Relaxed structures from a DFT study of interstitial N inside the layer in free-standing monolayer 2H-MoTe2

They can include metastable forms and reference structures, such as a clean host or a free molecule. Learned potentials proposed many of the starting structures, and made any amorphous part.

A slab (Mo36NTe72, net moment 1 μB), relaxed in rev-vdW-DF2:
109
Lattice="21.2289 0 0 -10.6145 18.3848 0 0 0 20" pbc="T T F"
Te 3.554 2.034 8.193
Te 7.081 2.041 8.187
Te 10.609 2.041 8.187
Te 14.136 2.034 8.193
Te 0.072 2.084 8.16
Te 17.617 2.084 8.159
Te -1.769 5.112 8.151
Te 1.77 5.124 8.191
Te 5.308 5.107 8.194
Te 8.845 5.107 8.192
Te 12.382 5.107 8.192
Te 15.92 5.124 8.191
Te -3.537 8.174 8.191
Te -0.001 8.173 8.193
Te 3.54 8.177 8.187
Te 7.076 8.172 8.193
Te 10.613 8.172 8.192
Te 14.15 8.177 8.186
Te -5.306 11.238 8.191
Te -1.769 11.239 8.187
Te 1.768 11.237 8.192
Te 5.304 11.232 8.19
Te 8.845 11.235 8.197
Te 12.386 11.232 8.189
Te -7.075 14.3 8.196
Te -3.536 14.299 8.188
Te -0.002 14.299 8.189
Te 3.537 14.3 8.197
Te 7.062 14.289 8.197
Te 10.628 14.289 8.196
Te 8.845 17.278 8.162
Te -8.841 17.36 8.156
Te -5.307 17.361 8.196
Te -1.769 17.361 8.193
Te 1.768 17.361 8.195
Te 5.302 17.359 8.156
Mo 7.078 0.004 10.001
Mo 10.613 0.003 10.001
N 19.459 1.022 10
Mo -1.771 3.115 9.999
Mo 1.807 3.087 9.999
Mo 5.319 3.059 10.001
Mo 8.845 3.062 10.001
Mo 12.371 3.061 10
Mo 15.883 3.087 9.999
Mo -3.516 6.124 9.997
Mo -0.023 6.123 9.998
Mo 3.539 6.141 10
Mo 7.077 6.129 10.001
Mo 10.613 6.129 10.001
Mo 14.149 6.141 9.999
Mo -1.77 9.2 9.998
Mo 1.773 9.193 10
Mo 5.306 9.193 10.003
Mo 8.845 9.19 10.003
Mo 12.384 9.193 10.001
Mo 15.918 9.193 9.999
Mo 7.066 12.248 10.005
Mo 10.624 12.248 10.004
Mo -3.535 12.259 10
Mo -0.003 12.258 10.001
Mo 3.539 12.253 10.003
Mo 14.151 12.253 10.002
Mo -8.84 15.343 10.003
Mo -5.301 15.317 10.002
Mo -1.769 15.317 10.001
Mo 1.763 15.318 10.002
Mo 5.301 15.343 10.004
Mo 8.845 15.276 10.004
Mo -10.572 18.359 10.002
Mo -7.093 18.368 10.002
Mo 3.554 18.368 10.001
Mo 7.032 18.36 10.001
Te 3.553 2.035 11.808
Te 7.081 2.041 11.815
Te 10.609 2.042 11.814
Te 14.137 2.036 11.808
Te 0.072 2.086 11.839
Te 17.618 2.086 11.841
Te -1.77 5.113 11.845
Te 1.769 5.125 11.807
Te 5.307 5.107 11.808
Te 8.845 5.107 11.811
Te 12.383 5.107 11.808
Te 15.921 5.125 11.806
Te -3.536 8.172 11.805
Te -0.003 8.172 11.805
Te 3.538 8.176 11.814
Te 7.076 8.17 11.812
Te 10.615 8.17 11.812
Te 14.152 8.176 11.813
Te -5.305 11.236 11.809
Te -1.769 11.237 11.812
Te 1.766 11.236 11.81
Te 5.302 11.231 11.817
Te 8.845 11.234 11.811
Te 12.388 11.231 11.816
Te -7.074 14.3 11.809
Te -3.536 14.298 11.814
Te -0.002 14.298 11.814
Te 3.536 14.3 11.809
Te 7.061 14.29 11.812
Te 10.629 14.29 11.812
Te 8.845 17.28 11.843
Te -8.841 17.361 11.849
Te -5.307 17.362 11.808
Te -1.769 17.361 11.81
Te 1.768 17.362 11.808
Te 5.302 17.362 11.849

A slab (Mo36NTe72, charge -1, net moment 2 μB), relaxed in r2SCAN+rVV10:
109
Lattice="21.2375 0 0 -10.6187 18.3922 0 0 0 20" pbc="T T F"
Te 8.897 17.255 8.129
Te 3.554 2.033 8.209
Te 7.086 2.039 8.202
Te 10.618 2.037 8.205
Te 14.144 2.03 8.228
Te 0.07 2.071 8.171
Te 17.572 2.072 8.232
Te -1.783 5.1 8.176
Te 1.763 5.119 8.213
Te 5.31 5.105 8.21
Te 8.855 5.106 8.21
Te 12.399 5.118 8.215
Te 15.92 5.183 8.159
Te -3.535 8.181 8.216
Te -0.004 8.169 8.208
Te 3.541 8.175 8.204
Te 7.081 8.172 8.209
Te 10.623 8.177 8.207
Te 14.156 8.2 8.201
Te -5.302 11.246 8.204
Te -1.768 11.241 8.201
Te 1.768 11.234 8.208
Te 5.309 11.237 8.207
Te 8.856 11.238 8.208
Te 12.401 11.24 8.199
Te -7.065 14.302 8.205
Te -3.535 14.301 8.201
Te -0.004 14.297 8.205
Te 3.535 14.302 8.21
Te 7.078 14.297 8.211
Te 10.649 14.286 8.211
Te -8.827 17.357 8.17
Te -5.304 17.365 8.209
Te -1.771 17.364 8.209
Te 1.75 17.351 8.189
Te 5.307 17.361 8.196
Mo 7.08 0.001 10
N 19.499 1.001 10
Mo -1.766 3.101 10
Mo 1.801 3.075 10
Mo 5.322 3.057 10
Mo 8.847 3.058 10
Mo 12.366 3.069 10
Mo 15.832 3.236 10
Mo -3.535 6.126 10
Mo -0.032 6.123 10
Mo 3.541 6.138 10
Mo 7.082 6.127 10
Mo 10.622 6.139 10
Mo 14.176 6.174 10
Mo -5.313 9.211 10
Mo -1.763 9.207 10
Mo 1.771 9.188 10
Mo 5.309 9.193 10
Mo 8.852 9.195 10
Mo 12.391 9.21 10
Mo 10.641 12.244 10
Mo -7.072 12.26 10
Mo -3.534 12.263 10
Mo -0.005 12.255 10
Mo 3.537 12.253 10
Mo 7.081 12.252 10
Mo -8.821 15.34 10
Mo -5.298 15.319 10
Mo -1.774 15.317 10
Mo 1.753 15.324 10
Mo 5.307 15.322 10
Mo 8.875 15.287 10
Mo -10.555 18.349 10
Mo 3.496 18.334 10
Mo 7.138 18.277 10
Mo -7.087 18.372 10
Mo 0 18.379 10
Te 3.554 2.033 11.791
Te 7.086 2.04 11.798
Te 10.618 2.037 11.795
Te 14.144 2.03 11.773
Te 0.069 2.071 11.829
Te 17.572 2.072 11.769
Te -1.783 5.1 11.824
Te 1.763 5.119 11.787
Te 5.31 5.105 11.79
Te 8.855 5.106 11.79
Te 12.398 5.118 11.785
Te 15.92 5.183 11.841
Te -3.535 8.181 11.784
Te -0.004 8.169 11.792
Te 3.541 8.175 11.796
Te 7.081 8.172 11.791
Te 10.623 8.177 11.793
Te 14.156 8.2 11.799
Te -5.302 11.246 11.796
Te -1.768 11.241 11.799
Te 1.768 11.234 11.792
Te 5.309 11.237 11.793
Te 8.855 11.238 11.792
Te 12.401 11.24 11.801
Te -7.065 14.302 11.795
Te -3.535 14.301 11.799
Te -0.004 14.296 11.795
Te 3.535 14.302 11.79
Te 7.078 14.297 11.789
Te 10.649 14.286 11.789
Te -8.827 17.357 11.83
Te -5.304 17.365 11.791
Te -1.771 17.364 11.791
Te 1.75 17.351 11.811
Te 5.307 17.36 11.804
Te 8.897 17.255 11.871

A slab (Mo36NTe72, charge -1, net moment 2 μB), relaxed in rev-vdW-DF2:
109
Lattice="21.2289 0 0 -10.6145 18.3848 0 0 0 20" pbc="T T F"
Te -8.842 17.361 8.149
Te 3.553 2.033 8.199
Te 7.08 2.039 8.19
Te 10.611 2.039 8.193
Te 14.138 2.033 8.197
Te 0.076 2.079 8.162
Te 17.616 2.08 8.166
Te -1.769 5.105 8.155
Te 1.771 5.124 8.192
Te 5.308 5.108 8.192
Te 8.846 5.104 8.193
Te 12.383 5.108 8.191
Te 15.92 5.125 8.191
Te -3.536 8.168 8.197
Te -0.001 8.168 8.198
Te 3.54 8.175 8.19
Te 7.077 8.169 8.195
Te 10.615 8.17 8.195
Te 14.151 8.175 8.192
Te -5.306 11.236 8.192
Te -1.769 11.233 8.19
Te 1.768 11.235 8.192
Te 5.304 11.23 8.187
Te 8.845 11.233 8.192
Te 12.388 11.231 8.186
Te -7.074 14.299 8.196
Te -3.536 14.296 8.193
Te -0.001 14.296 8.192
Te 3.537 14.298 8.197
Te 7.061 14.288 8.197
Te 10.631 14.289 8.2
Te 8.848 17.274 8.152
Te -5.308 17.359 8.194
Te -1.769 17.36 8.193
Te 1.771 17.359 8.194
Te 5.305 17.361 8.152
N 19.463 1.012 10
Mo -1.765 3.107 10
Mo 1.805 3.093 10
Mo 5.322 3.068 10
Mo 8.844 3.062 10
Mo 12.373 3.069 10
Mo 15.88 3.096 10
Mo -3.516 6.115 10
Mo -0.022 6.113 10
Mo 3.542 6.137 10
Mo 7.077 6.124 10
Mo 10.615 6.125 10
Mo 14.149 6.135 10
Mo -5.308 9.196 10
Mo -1.77 9.196 10
Mo 1.774 9.195 10
Mo 5.305 9.195 10
Mo 8.846 9.194 10
Mo 12.384 9.197 10
Mo 3.54 12.248 10
Mo 7.068 12.24 10
Mo 10.622 12.238 10
Mo -3.536 12.251 10
Mo -0.002 12.252 10
Mo 14.15 12.251 10
Mo -5.303 15.319 10
Mo -1.768 15.32 10
Mo 1.764 15.32 10
Mo 8.843 15.281 10
Mo -8.834 15.354 10
Mo 5.302 15.351 10
Mo 7.041 18.347 10
Mo -10.573 18.35 10
Mo -7.098 18.357 10
Mo -3.538 18.382 10
Mo 0 18.379 10
Mo 3.558 18.36 10
Te 3.553 2.033 11.801
Te 7.08 2.039 11.81
Te 10.611 2.039 11.807
Te 14.138 2.033 11.803
Te 0.076 2.079 11.838
Te 17.616 2.08 11.834
Te -1.769 5.105 11.845
Te 1.771 5.124 11.808
Te 5.308 5.108 11.808
Te 8.846 5.104 11.807
Te 12.383 5.108 11.809
Te 15.92 5.125 11.809
Te -3.536 8.168 11.803
Te -0.001 8.168 11.802
Te 3.54 8.175 11.81
Te 7.077 8.169 11.805
Te 10.615 8.17 11.805
Te 14.151 8.175 11.808
Te -5.306 11.236 11.808
Te -1.769 11.233 11.81
Te 1.768 11.235 11.808
Te 5.304 11.23 11.813
Te 8.845 11.233 11.808
Te 12.388 11.231 11.813
Te -7.074 14.299 11.804
Te -3.536 14.296 11.807
Te -0.001 14.296 11.808
Te 3.537 14.298 11.803
Te 7.061 14.288 11.803
Te 10.631 14.289 11.8
Te 8.848 17.274 11.848
Te -5.308 17.359 11.806
Te -1.769 17.36 11.808
Te 1.771 17.359 11.806
Te 5.305 17.361 11.848
Te -8.842 17.361 11.851

A slab (Mo36NTe72, charge -2, net moment 1 μB), relaxed in rev-vdW-DF2:
109
Lattice="21.2289 0 0 -10.6145 18.3848 0 0 0 20" pbc="T T F"
Te 0.179 2.149 7.901
Te 5.295 17.358 8.13
Te 3.561 2.034 8.213
Te 7.078 2.028 8.201
Te 10.604 2.037 8.18
Te 14.128 2.032 8.17
Te 17.623 2.136 8.224
Te 1.772 5.134 8.213
Te 5.312 5.11 8.172
Te 8.839 5.102 8.195
Te 12.375 5.101 8.207
Te 15.887 5.139 8.163
Te -3.538 8.188 8.173
Te -0.007 8.191 8.157
Te 3.527 8.18 8.202
Te 7.069 8.168 8.195
Te 10.615 8.17 8.188
Te 14.159 8.186 8.199
Te -5.297 11.24 8.176
Te -1.766 11.234 8.203
Te 1.764 11.241 8.19
Te 5.297 11.229 8.179
Te 8.837 11.229 8.204
Te 12.401 11.231 8.198
Te -7.06 14.29 8.17
Te -3.537 14.301 8.202
Te 0.001 14.299 8.178
Te 3.539 14.299 8.204
Te 7.054 14.285 8.169
Te 10.626 14.253 8.158
Te -5.293 17.346 8.154
Te 8.891 17.262 8.22
Te -1.766 17.355 8.189
Te 1.77 17.364 8.205
Te -1.786 5.063 8.296
Te -8.893 17.372 8.293
Mo 10.603 0.008 10
Mo -0.017 0.408 9.999
N 19.347 0.957 10
Mo -1.425 2.847 10.001
Mo 1.736 3.048 10
Mo 12.364 3.03 10.001
Mo 5.328 3.094 9.999
Mo 8.851 3.052 10
Mo 15.77 3.155 10.002
Mo 3.574 6.132 10
Mo 7.063 6.12 10
Mo 10.6 6.133 10
Mo 14.146 6.143 10.002
Mo 0.03 6.217 10.001
Mo 17.58 6.196 10.002
Mo -5.284 9.224 10.001
Mo -1.758 9.177 10.001
Mo 1.737 9.205 10
Mo 5.301 9.203 10
Mo 8.843 9.177 9.999
Mo 12.381 9.191 10
Mo 3.54 12.242 9.999
Mo 10.624 12.243 9.998
Mo -7.038 12.261 9.999
Mo -3.545 12.252 9.999
Mo 0.007 12.273 10
Mo 7.038 12.256 9.999
Mo 8.85 15.145 9.998
Mo 12.387 15.191 9.998
Mo -5.315 15.337 9.998
Mo -1.751 15.317 9.999
Mo 1.755 15.311 10
Mo 5.31 15.351 9.999
Mo -3.544 18.35 9.999
Mo 6.967 18.322 10
Mo -6.985 18.365 9.998
Mo 3.566 18.373 10.001
Te -1.785 5.062 11.708
Te -8.893 17.371 11.704
Te 3.562 2.033 11.785
Te 7.077 2.028 11.798
Te 10.603 2.036 11.821
Te 14.127 2.031 11.833
Te 17.624 2.135 11.78
Te 1.773 5.134 11.788
Te 5.313 5.11 11.828
Te 8.839 5.101 11.804
Te 12.373 5.101 11.795
Te 15.886 5.14 11.841
Te -3.538 8.19 11.83
Te -0.007 8.192 11.845
Te 3.528 8.18 11.799
Te 7.07 8.168 11.804
Te 10.614 8.171 11.812
Te 14.158 8.188 11.802
Te -5.297 11.242 11.823
Te -1.766 11.235 11.797
Te 1.765 11.242 11.81
Te 5.298 11.23 11.82
Te 8.837 11.23 11.793
Te 12.4 11.233 11.8
Te -7.061 14.291 11.826
Te -3.538 14.302 11.795
Te 0.001 14.299 11.821
Te 3.539 14.299 11.795
Te 7.055 14.284 11.828
Te 10.626 14.253 11.837
Te -5.293 17.346 11.843
Te 8.892 17.26 11.778
Te -1.767 17.355 11.809
Te 1.77 17.363 11.795
Te 5.295 17.356 11.87
Te 0.18 2.147 12.099
